Relaxed structures: P42/ncm AuBr(001) on P63/mmc SrIn2P2(0001)

5 cells of AuBr(001) on 6 of SrIn2P2(0001), with [100] along [11-20]; the film is strained by +2.0% and −1.8% in the plane and +0.1% along its normal. The learned potential PET-MAD placed the film on the substrate, for up to three pairs of terminations. DFT then relaxed up to 6 Å on each side of the interface, with the rest of the substrate held and the rest of the film rigid, and the same atoms of each slab alone.

The interface (30 Au, 30 Br, 36 In, 36 P and 18 Sr atoms), relaxed in r2SCAN+rVV10:
150
Lattice="4.1076 0 0 0 21.3436 0 0 0 57.6" pbc="T T F"
In 2.053 1.188 7.137
In 0 4.745 7.137
In 2.053 8.302 7.137
In 0 11.859 7.137
In 2.053 15.417 7.137
In 0 18.974 7.137
P 0 2.374 8.349
P 2.054 5.932 8.349
P 0 9.489 8.349
P 2.054 13.046 8.349
P 0 16.604 8.349
P 2.054 20.161 8.349
Sr 0 0.002 10.276
Sr 2.054 3.559 10.276
Sr 0 7.116 10.276
Sr 2.054 10.674 10.276
Sr 0 14.231 10.276
Sr 2.054 17.788 10.276
P 2.054 1.186 12.259
P 0 4.743 12.259
P 2.054 8.3 12.259
P 0 11.858 12.259
P 2.054 15.415 12.259
P 0 18.972 12.259
In 0 2.372 13.393
In 2.054 5.929 13.393
In 0 9.486 13.393
In 2.054 13.043 13.393
In 0 16.601 13.393
In 2.054 20.158 13.393
In 0 2.372 16.172
In 2.054 5.929 16.172
In 0 9.486 16.172
In 2.054 13.043 16.172
In 0 16.601 16.172
In 2.054 20.158 16.172
P 2.054 1.186 17.307
P 0 4.743 17.307
P 2.054 8.3 17.307
P 0 11.858 17.307
P 2.054 15.415 17.307
P 0 18.972 17.307
Sr 0 0 19.253
Sr 2.054 3.557 19.253
Sr 0 7.114 19.253
Sr 2.054 10.672 19.253
Sr 0 14.229 19.253
Sr 2.054 17.786 19.253
P 0 2.372 21.199
P 2.054 5.929 21.199
P 0 9.486 21.199
P 2.054 13.043 21.199
P 0 16.601 21.199
P 2.054 20.158 21.199
In 2.054 1.186 22.333
In 0 4.743 22.333
In 2.054 8.3 22.333
In 0 11.858 22.333
In 2.054 15.415 22.333
In 0 18.972 22.333
In 2.054 1.186 25.112
In 0 4.743 25.112
In 2.054 8.3 25.112
In 0 11.858 25.112
In 2.054 15.415 25.112
In 0 18.972 25.112
P 0 2.372 26.247
P 2.054 5.929 26.247
P 0 9.486 26.247
P 2.054 13.043 26.247
P 0 16.601 26.247
P 2.054 20.158 26.247
Sr 0.009 14.249 28.14
Sr 0.007 0.045 28.166
Sr 2.052 3.527 28.226
Sr 4.097 7.165 28.181
Sr 2.06 10.639 28.195
Sr 2.059 17.768 28.183
P 2.064 1.218 30.088
P 2.032 8.371 30.149
P 0.018 11.826 30.129
P 2.062 15.452 30.114
P 4.097 4.66 30.315
P 0.008 18.884 30.28
In 2.043 6.017 30.884
In 2.08 13.082 30.948
In 2.066 20.237 30.915
In 0.014 16.465 31.538
In 4.082 9.496 31.692
In 0.015 2.178 31.767
Br 2.002 12.567 33.725
Br 2.058 20.887 33.832
Br 1.986 3.987 34.075
Br 1.993 16.731 34.119
Br 2.162 8.136 34.169
Au 3.046 0.629 35.934
Au 3.055 13.447 35.896
Au 1.048 19.907 35.929
Au 0.976 2.793 35.992
Au 1.09 11.457 35.981
Au 3.059 4.984 36.081
Au 1.04 7.123 36.14
Au 3.152 9.339 36.081
Au 0.943 15.587 36.058
Au 3.128 17.773 36.076
Br 4.072 1.707 37.955
Br 4.016 14.456 37.996
Br 0.083 18.928 38.008
Br 4.088 6.009 38.089
Br 0.048 10.375 38.061
Br 2.048 3.893 40.304
Br 2.048 8.162 40.304
Br 2.048 12.43 40.304
Br 2.048 16.699 40.304
Br 2.048 20.968 40.304
Au 1.025 0.701 42.286
Au 3.076 2.836 42.293
Au 1.025 4.97 42.286
Au 3.076 7.105 42.293
Au 1.025 9.239 42.286
Au 3.076 11.373 42.293
Au 1.025 13.508 42.286
Au 3.076 15.642 42.293
Au 1.025 17.776 42.286
Au 3.076 19.911 42.293
Br 4.102 1.764 44.273
Br 4.102 6.032 44.273
Br 4.102 10.301 44.273
Br 4.102 14.57 44.273
Br 4.102 18.839 44.273
Br 2.046 3.901 46.574
Br 2.046 8.169 46.574
Br 2.046 12.438 46.574
Br 2.046 16.707 46.574
Br 2.046 20.975 46.574
Au 3.079 0.694 48.556
Au 1.02 2.823 48.556
Au 3.079 4.963 48.556
Au 1.02 7.092 48.556
Au 3.079 9.232 48.556
Au 1.02 11.361 48.556
Au 3.079 13.5 48.556
Au 1.02 15.629 48.556
Au 3.079 17.769 48.556
Au 1.02 19.898 48.556
Br 0 1.759 50.552
Br 0 6.027 50.552
Br 0 10.296 50.552
Br 0 14.565 50.552
Br 0 18.834 50.552

The strained slab of P42/ncm AuBr(001) alone (30 Au and 30 Br atoms), relaxed in r2SCAN+rVV10:
60
Lattice="4.1076 0 0 0 21.3436 0 0 0 30.24" pbc="T T F"
Br 2.049 3.89 6.862
Br 2.05 8.157 6.862
Br 2.052 12.426 6.863
Br 2.051 16.694 6.861
Br 2.05 20.965 6.861
Au 3.074 0.685 8.856
Au 1.025 2.823 8.857
Au 3.074 4.952 8.857
Au 1.025 7.091 8.857
Au 3.074 9.221 8.857
Au 1.026 11.36 8.857
Au 3.075 13.489 8.857
Au 1.026 15.628 8.856
Au 3.075 17.757 8.856
Au 1.025 19.898 8.856
Br 4.101 1.759 10.839
Br 4.102 6.026 10.839
Br 4.104 10.294 10.839
Br 4.104 14.563 10.839
Br 4.103 18.829 10.839
Br 2.051 3.888 13.131
Br 2.051 8.156 13.131
Br 2.051 12.425 13.131
Br 2.051 16.694 13.131
Br 2.051 20.963 13.131
Au 1.029 0.696 15.113
Au 3.08 2.831 15.12
Au 1.029 4.965 15.113
Au 3.08 7.1 15.12
Au 1.029 9.234 15.113
Au 3.08 11.368 15.12
Au 1.029 13.503 15.113
Au 3.08 15.637 15.12
Au 1.029 17.771 15.113
Au 3.08 19.906 15.12
Br 4.106 1.759 17.1
Br 4.106 6.027 17.1
Br 4.106 10.296 17.1
Br 4.106 14.565 17.1
Br 4.106 18.834 17.1
Br 2.05 3.896 19.401
Br 2.05 8.164 19.401
Br 2.05 12.433 19.401
Br 2.05 16.702 19.401
Br 2.05 20.97 19.401
Au 3.083 0.689 21.384
Au 1.024 2.818 21.384
Au 3.083 4.958 21.384
Au 1.024 7.087 21.384
Au 3.083 9.227 21.384
Au 1.024 11.356 21.384
Au 3.083 13.495 21.384
Au 1.024 15.624 21.384
Au 3.083 17.764 21.384
Au 1.024 19.893 21.384
Br 0.004 1.754 23.379
Br 0.004 6.022 23.379
Br 0.004 10.291 23.379
Br 0.004 14.56 23.379
Br 0.004 18.829 23.379
